Relaxed structures from a DFT study of Cl on O's site in amorphous In-Ga-Zn oxide (In:Ga:Zn = 10:1:1)

They can include metastable forms and reference structures, such as a clean host or a free molecule. Learned potentials proposed many of the starting structures, and made any amorphous part.

A periodic cell (Ga6In60O105Zn6), relaxed in r2SCAN:
177
Lattice="13.3499 0 0 0 13.3499 0 0 0 13.3499" pbc="T T T"
O 3.625 3.542 0.082
O 7.362 3.587 0.078
O 10.998 8.46 0.064
In 10.363 12.822 0.298
O 9.433 5.819 0.431
O 11.615 11.079 0.435
Zn 0.57 0.549 0.536
In 7.563 1.404 0.592
O 0.383 4.109 0.697
O 6.162 9.702 0.733
In 4.023 1.517 0.855
In 2.256 5.06 0.943
In 12.193 2.709 1.032
O 4.004 12.727 0.968
O 0.818 9.182 1.071
O 1.379 12.256 1.115
O 5.756 5.412 1.4
In 12.832 7.502 1.449
Zn 0.007 10.969 1.464
O 4.121 7.772 1.623
O 8.64 10.42 1.691
In 10.378 9.5 1.771
O 7.074 13.045 1.797
In 5.388 11.46 1.871
O 5.437 2.394 2.186
Ga 9.634 6.125 2.199
O 1.283 6.73 2.224
O 13.184 1.321 2.298
In 6.946 4.08 2.332
In 2.5 8.771 2.334
O 10.133 13.14 2.307
O 10.963 3.394 2.518
In 7.239 8.963 2.495
O 2.825 1.557 2.638
O 7.995 2.242 2.587
O 11.46 6.23 2.602
O 9.095 7.846 2.63
O 3.188 4.883 2.848
O 3.401 10.573 2.78
In 2.772 12.593 2.898
In 4.8 6.36 3.005
O 11.965 8.919 2.976
In 8.525 11.989 3.084
O 12.782 11.777 3.187
O 8.625 5.072 3.352
In 11.808 0.236 3.503
In 6.388 0.951 3.484
O 6.658 10.714 3.481
In 4.049 3.11 3.644
O 4.863 12.806 3.601
O 0.642 3.907 3.706
O 6.415 7.47 3.691
In 9.542 2.728 3.866
In 12.096 4.588 3.862
In 1.205 1.924 3.95
O 5.627 4.586 4.083
In 1.67 5.776 4.095
O 3.119 7.583 4.132
Zn 11.567 7.421 4.297
O 9.859 10.889 4.435
In 11.89 10.504 4.504
O 7.628 13.04 4.746
O 10.375 1.027 4.829
In 8.07 6.769 4.79
O 2.093 13.318 4.803
O 5.36 1.963 5.045
O 13.013 6.218 4.96
O 13.006 1.162 5.188
In 5.844 11.731 5.181
O 2.76 2.642 5.323
O 10.907 3.745 5.378
O 8.163 2.791 5.499
O 10.08 6.649 5.52
Ga 3.627 8.536 5.568
O 7.992 8.702 5.635
O 11.895 8.767 5.808
Zn 3.835 0.965 5.904
In 6.296 3.664 5.852
O 4.828 9.94 5.866
O 2.132 5.478 6.084
O 12.999 11.239 6.101
In 8.943 0.525 6.25
O 2.293 9.6 6.301
In 9.072 10.447 6.316
In 0.693 12.974 6.325
O 7.392 5.461 6.395
O 4.527 12.647 6.529
In 11.848 2.17 6.667
In 9.282 4.158 6.657
Ga 10.687 7.742 6.871
In 6.385 8.956 6.891
In 0.309 9.405 6.853
O 7.093 10.979 6.935
In 0.222 5.754 6.962
O 4.496 7.591 6.962
In 2.902 3.802 7.06
O 9.99 12.127 7.244
O 4.972 4.279 7.412
In 3.506 11.038 7.373
O 9.919 2.14 7.535
O 13.092 3.74 7.469
O 7.527 0.447 7.713
O 12.704 0.498 7.838
O 0.957 7.579 7.773
O 9.822 9.069 7.773
O 3.788 1.896 7.878
In 5.857 6.104 7.975
O 11.818 6.789 7.982
O 1.891 12.332 8.035
O 9.398 5.03 8.462
In 2.894 7.793 8.572
O 6.962 7.919 8.565
O 12.996 9.912 8.74
In 6.731 12.169 8.68
O 7.211 3.07 8.77
O 2.144 4.743 8.768
In 11.337 12.112 8.82
In 3.247 0.217 9.146
O 2.897 9.824 9.138
O 4.708 11.848 9.102
In 8.581 1.502 9.2
In 5.191 2.908 9.183
In 0.468 3.687 9.466
Ga 0.04 0.779 9.586
In 10.809 5.879 9.627
O 4.369 6.742 9.57
In 13.066 7.937 9.676
In 9.219 9.295 9.72
O 1.685 1.588 9.792
Ga 8.198 4.406 9.751
O 6.725 5.447 9.822
In 1.082 10.965 9.912
O 10.177 0.279 10.043
O 7.819 10.861 9.956
O 12.433 2.246 10.158
O 12.675 5.392 10.242
O 12.951 12.463 10.181
O 7.272 0.207 10.398
O 1.642 7.344 10.373
O 10.591 10.783 10.386
O 4.481 1.222 10.517
O 10.953 7.893 10.502
In 6.447 7.406 10.565
O 9.125 3 10.705
In 2.941 5.587 10.695
In 4.149 10.581 10.841
Zn 8.962 12.305 10.819
O 4.371 3.935 10.865
O 2.556 12.033 11.008
O 9.292 5.585 11.097
O 1.455 4.08 11.349
O 5.65 9.187 11.305
O 0.191 9.511 11.327
Ga 5.777 0.229 11.482
In 10.903 1.763 11.462
O 8.269 8.516 11.476
In 2.835 2.494 11.554
In 11.646 9.977 11.992
O 5.541 11.829 11.955
In 7.178 10.441 12.245
In 13.048 4.927 12.261
O 5.803 6.558 12.32
In 9.705 7.268 12.306
In 1.541 8.177 12.4
O 3.183 9.452 12.461
O 11.302 3.633 12.634
In 9.216 4.048 12.639
O 8.846 11.718 12.616
O 2.835 6.376 12.731
In 5.431 4.579 12.848
O 2.256 1.07 12.938
O 5.769 1.356 12.908
O 13.215 6.892 12.854
Zn 2.66 12.348 12.929
O 9.425 1.327 13.025
O 12.094 0.865 13.119
In 4.767 8.194 13.102
